Relaxed structures from a DFT study of these cases:
- solid Hf(NO3)4; molecular crystal, 4 formula units per primitive cell, hypothetical packing copied from the Ti analogue
- gaseous Hf(NO3)4; 4 formula units per primitive cell, hypothetical packing copied from the Ti analogue

They can include metastable forms, forms that only their symmetry keeps from distorting, and reference structures, such as a clean host or a free molecule. Many lattices were held, and may come from another functional.

The crystal (Hf(NO3)4), relaxed in rev-vdW-DF2 with the lattice free:
{"group": "P2_1/c", "cell": {"a": 7.853, "b": 13.606, "c": 10.327, "beta": 124.6}, "sites": [["Hf", "4e", 0.3311, 0.671, 0.0491], ["N", "4e", 0.0101, 0.5624, 0.8448], ["N", "4e", 0.1002, 0.6709, 0.476], ["N", "4e", 0.3442, 0.2436, 0.4321], ["N", "4e", 0.4868, 0.0466, 0.2124], ["O", "4e", 0.021, 0.1046, 0.0633], ["O", "4e", 0.0314, 0.6046, 0.9682], ["O", "4e", 0.1385, 0.0143, 0.7499], ["O", "4e", 0.1431, 0.7119, 0.3821], ["O", "4e", 0.1681, 0.5789, 0.8376], ["O", "4e", 0.2, 0.2206, 0.9263], ["O", "4e", 0.2023, 0.7123, 0.6149], ["O", "4e", 0.3905, 0.2362, 0.8307], ["O", "4e", 0.4038, 0.5094, 0.6034], ["O", "4e", 0.4361, 0.632, 0.2892], ["O", "4e", 0.4738, 0.1809, 0.5395], ["O", "4e", 0.4874, 0.5305, 0.152]]}

A free molecule (1 Hf, 4 N and 12 O atoms), relaxed in rev-vdW-DF2:
17
pbc="F F F"
O 2.85 -2.286 -1.177
O 2.125 2.96 1.208
O -2.542 -0.069 2.876
O -2.434 -0.604 -2.906
O 1.618 -0.446 -1.406
O 1.203 -1.812 0.237
O 0.681 2.067 -0.225
O 1.424 0.858 1.425
O -0.838 -0.972 1.771
O -1.679 0.91 1.072
O -1.045 0.717 -1.783
O -1.363 -1.322 -1.09
N 1.958 -1.573 -0.808
N 1.46 2.035 0.829
N -1.746 -0.049 1.977
N -1.672 -0.414 -1.998
Hf 0 0 0
